Relaxed surfaces of Al4ScCu (P4/mmm)

Miller indices refer to the conventional cell with roughly a = 4.1 Å, c = 22.6 Å. A slab's termination, or an adsorbate's site, needn't be the most stable one. Unless it was free, the lattice is the bulk crystal's, which may come from another functional.

A (116) slab (80 Al, 20 Cu and 20 Sc atoms), relaxed in r2SCAN:
120
Lattice="5.7614 0 0 0 28.559 0 0 0 24.8794" pbc="T T F"
Al 1.378 10.589 7.541
Al 4.383 10.589 7.541
Al 2.881 13.137 7.505
Al 1.467 15.624 7.557
Al 4.294 15.624 7.557
Al 0 18.203 7.629
Cu 0 8.433 7.725
Sc 0 13.12 7.688
Al 1.415 20.674 7.651
Al 4.347 20.674 7.651
Al 2.881 23.284 7.746
Al 1.43 6.431 7.815
Al 4.332 6.431 7.815
Cu 2.881 8.579 7.837
Sc 2.881 18.163 7.776
Al 1.457 25.729 7.81
Al 4.304 25.729 7.81
Sc 0 23.219 7.867
Al 0 28.378 7.996
Cu 0 4.331 8.095
Cu 2.881 4.383 8.131
Sc 2.881 28.274 8.097
Al 1.416 2.268 8.17
Al 4.345 2.268 8.17
Al 1.436 8.885 9.849
Al 4.326 8.885 9.849
Al 0 11.383 9.944
Cu 2.881 6.752 9.967
Sc 2.881 11.421 9.998
Al 1.458 13.945 9.991
Al 4.303 13.945 9.991
Al 2.881 16.407 10.028
Cu 0 6.818 10.096
Sc 0 16.445 10.077
Al 1.416 18.97 10.075
Al 4.345 18.97 10.075
Al 0 21.457 10.123
Al 1.468 4.701 10.165
Al 4.294 4.701 10.165
Sc 2.881 21.464 10.17
Al 1.461 24.001 10.183
Al 4.3 24.001 10.183
Cu 2.881 2.533 10.291
Sc 0 26.517 10.328
Al 2.881 26.476 10.288
Cu 0 2.656 10.389
Al 1.441 0.49 10.477
Al 4.321 0.49 10.477
Al 1.434 7.159 12.134
Al 4.328 7.159 12.134
Cu 0 4.985 12.208
Sc 0 9.694 12.296
Al 2.881 9.677 12.265
Al 1.44 2.947 12.44
Al 4.321 2.947 12.44
Cu 2.881 5.113 12.366
Al 1.445 12.204 12.354
Al 4.317 12.204 12.354
Al 0 14.713 12.387
Sc 2.881 14.718 12.398
Al 1.44 17.227 12.44
Al 4.321 17.227 12.44
Cu 0 0.781 12.514
Sc 0 19.735 12.482
Al 2.881 19.74 12.492
Al 1.436 22.249 12.526
Al 4.325 22.249 12.526
Al 0 24.776 12.614
Sc 2.881 24.759 12.583
Cu 2.881 0.909 12.671
Al 1.447 27.294 12.745
Al 4.314 27.294 12.745
Al 1.44 5.404 14.403
Al 4.322 5.404 14.403
Cu 2.881 3.238 14.49
Cu 0 3.361 14.588
Sc 2.881 7.936 14.552
Al 0 7.978 14.592
Al 1.413 1.193 14.714
Al 4.349 1.193 14.714
Al 1.42 10.452 14.696
Al 4.342 10.452 14.696
Sc 0 12.989 14.71
Al 2.881 12.997 14.756
Al 1.464 15.484 14.804
Al 4.297 15.484 14.804
Sc 2.881 18.008 14.802
Cu 2.881 27.635 14.783
Al 0 18.047 14.852
Al 1.423 20.508 14.888
Al 4.339 20.508 14.888
Sc 0 23.032 14.881
Al 2.881 23.07 14.936
Cu 0 27.701 14.912
Al 1.445 25.568 15.03
Al 4.316 25.568 15.03
Cu 0 1.511 16.748
Al 1.464 3.626 16.709
Al 4.297 3.626 16.709
Cu 2.881 1.564 16.784
Sc 0 6.179 16.783
Al 2.881 6.075 16.883
Sc 2.881 11.234 17.013
Cu 0 25.874 17.042
Al 1.423 8.725 17.07
Al 4.338 8.725 17.07
Al 0 11.169 17.133
Sc 0 16.29 17.103
Al 1.451 28.022 17.064
Al 4.31 28.022 17.064
Al 1.466 13.779 17.228
Al 4.296 13.779 17.228
Sc 2.881 21.334 17.192
Cu 2.881 26.02 17.155
Al 2.881 16.25 17.25
Al 1.414 18.829 17.322
Al 4.348 18.829 17.322
Al 1.503 23.865 17.339
Al 4.259 23.865 17.339
Al 0 21.316 17.374

A (001) slab (16 Al, 4 Cu and 4 Sc atoms), relaxed in r2SCAN with the first 12 atoms held:
24
Lattice="4.074 0 0 0 4.074 0 0 0 35.5494" pbc="T T F"
Cu 2.037 2.037 12.029
Cu 0 0 12.223
Al 2.037 0 13.696
Al 0 2.037 13.696
Sc 0 0 15.781
Al 2.037 2.037 15.787
Al 2.037 0 17.845
Al 0 2.037 17.845
Sc 0 0 19.901
Al 2.037 2.037 19.886
Al 2.037 0 21.94
Al 0 2.037 21.94
Al 2.037 0 7.414
Al 0 2.037 7.414
Cu 0 0 8.985
Cu 2.037 2.037 9.078
Al 2.037 0 10.556
Al 0 2.037 10.556
Sc 0 0 24
Al 2.037 2.037 23.988
Al 2.037 0 26.073
Al 0 2.037 26.073
Al 2.037 2.037 28.017
Sc 0 0 28.128

A (100) slab (48 Al, 12 Cu and 12 Sc atoms), relaxed in r2SCAN with the first 24 atoms held:
72
Lattice="4.074 0 0 0 22.7348 0 0 0 25.0849" pbc="T T F"
Al 2.037 0 11.524
Sc 0 2.04 11.524
Al 2.037 4.096 11.524
Sc 0 6.159 11.524
Al 2.037 8.244 11.524
Cu 0 9.717 11.524
Al 2.037 11.367 11.524
Cu 0 13.018 11.524
Al 2.037 14.49 11.524
Sc 0 16.576 11.524
Al 2.037 18.639 11.524
Sc 0 20.695 11.524
Al 0 0 13.561
Al 2.037 2.054 13.561
Al 0 4.096 13.561
Al 2.037 6.153 13.561
Al 0 8.244 13.561
Cu 2.037 9.911 13.561
Al 0 11.367 13.561
Cu 2.037 12.823 13.561
Al 0 14.49 13.561
Al 2.037 16.581 13.561
Al 0 18.639 13.561
Al 2.037 20.68 13.561
Al 2.037 11.367 7.338
Sc 0 2.066 7.382
Sc 0 6.245 7.41
Al 2.037 8.416 7.422
Al 2.037 14.319 7.422
Sc 0 16.49 7.41
Sc 0 20.669 7.382
Al 2.037 0 7.513
Al 2.037 4.144 7.512
Cu 0 9.866 7.511
Cu 0 12.869 7.511
Al 2.037 18.59 7.512
Al 0 0 9.435
Al 2.037 2.069 9.436
Al 0 4.121 9.437
Al 2.037 6.206 9.444
Al 0 8.29 9.448
Al 0 14.444 9.448
Al 2.037 16.529 9.444
Al 0 18.614 9.437
Al 2.037 20.666 9.436
Cu 2.037 9.938 9.523
Al 0 11.367 9.517
Cu 2.037 12.797 9.523
Sc 0 2.043 15.597
Al 2.037 4.099 15.614
Sc 0 6.165 15.601
Cu 0 9.725 15.56
Al 2.037 11.367 15.623
Cu 0 13.01 15.56
Sc 0 16.57 15.601
Al 2.037 18.635 15.614
Sc 0 20.692 15.597
Al 2.037 0 15.662
Al 2.037 8.249 15.671
Al 2.037 14.485 15.671
Cu 2.037 9.933 17.613
Cu 2.037 12.802 17.613
Al 0 0 17.698
Al 2.037 2.065 17.691
Al 0 4.093 17.688
Al 2.037 6.187 17.652
Al 0 8.331 17.699
Al 0 11.367 17.725
Al 0 14.403 17.699
Al 2.037 16.548 17.652
Al 0 18.642 17.688
Al 2.037 20.67 17.691

A (113) slab (64 Al, 16 Cu and 16 Sc atoms), relaxed in r2SCAN with the first 38 atoms held:
96
Lattice="5.7614 0 0 2.8807 24.322 0 0 0 25.562" pbc="T T F"
Cu 5.761 7.036 10.903
Al 2.881 23.172 10.873
Sc 5.761 23.158 10.867
Cu 2.881 7.217 10.972
Al 1.44 12.009 11.252
Al 4.321 12.009 11.252
Al 4.321 20.739 11.489
Al 7.202 20.739 11.489
Al 1.44 5.148 11.726
Al 4.321 5.148 11.726
Cu 2.881 9.939 12.006
Cu 5.761 10.121 12.075
Sc 2.881 18.321 12.111
Al 5.761 18.307 12.105
Sc 2.881 2.686 12.331
Al 5.761 2.681 12.329
Al 4.321 15.887 12.727
Al 7.202 15.887 12.727
Al 1.44 8.067 12.835
Al 4.321 8.067 12.835
Al 1.44 0.246 12.944
Al 4.321 0.246 12.944
Sc 5.761 13.447 13.34
Al 2.881 13.452 13.342
Cu 2.881 6.012 13.595
Sc 2.881 22.134 13.56
Al 5.761 22.148 13.565
Cu 5.761 6.194 13.664
Al 1.44 10.986 13.945
Al 4.321 10.986 13.945
Al 4.321 19.716 14.182
Al 7.202 19.716 14.182
Al 1.44 4.124 14.419
Al 4.321 4.124 14.419
Cu 5.761 8.916 14.699
Cu 2.881 9.097 14.768
Al 2.881 17.284 14.798
Sc 5.761 17.297 14.803
Al 1.493 10.044 7.49
Al 4.268 10.044 7.49
Al 1.478 2.155 7.636
Al 4.283 2.155 7.636
Al 2.881 15.258 7.87
Sc 5.761 15.469 7.954
Al 5.761 24.16 8.024
Cu 2.881 8.094 8.246
Sc 2.881 24.141 8.218
Cu 5.761 8.167 8.288
Al 4.401 13.026 8.546
Al 7.122 13.026 8.546
Al 4.302 21.691 8.684
Al 7.221 21.691 8.684
Al 1.47 6.178 8.976
Al 4.291 6.178 8.976
Cu 5.761 10.973 9.304
Al 2.881 19.348 9.31
Al 2.881 3.769 9.368
Cu 2.881 11.193 9.364
Sc 5.761 19.318 9.423
Sc 5.761 3.712 9.648
Al 4.305 16.905 9.943
Al 7.218 16.905 9.943
Al 1.421 9.076 10.135
Al 4.34 9.076 10.135
Al 1.472 1.276 10.233
Al 4.289 1.276 10.233
Al 5.761 14.45 10.65
Sc 2.881 14.459 10.72
Sc 5.761 1.652 14.926
Al 2.881 1.666 15.027
Al 4.351 14.86 15.435
Al 7.172 14.86 15.435
Al 1.465 6.994 15.578
Al 4.296 6.994 15.578
Al 4.303 23.54 15.73
Al 7.22 23.54 15.73
Sc 2.881 12.426 16.013
Sc 5.761 21.125 16.246
Cu 5.761 5 16.291
Al 5.761 12.338 16.297
Cu 2.881 5.156 16.417
Al 2.881 21.097 16.36
Al 1.404 9.951 16.702
Al 4.357 9.951 16.702
Al 4.304 18.757 16.995
Al 7.219 18.757 16.995
Al 1.5 3.115 17.087
Al 4.262 3.115 17.087
Cu 2.881 8.036 17.258
Cu 5.761 8.014 17.267
Sc 2.881 16.309 17.454
Sc 2.881 0.654 17.714
Al 5.761 16.3 17.653
Al 5.761 0.88 17.784
Al 4.36 13.975 18.022
Al 7.163 13.975 18.022
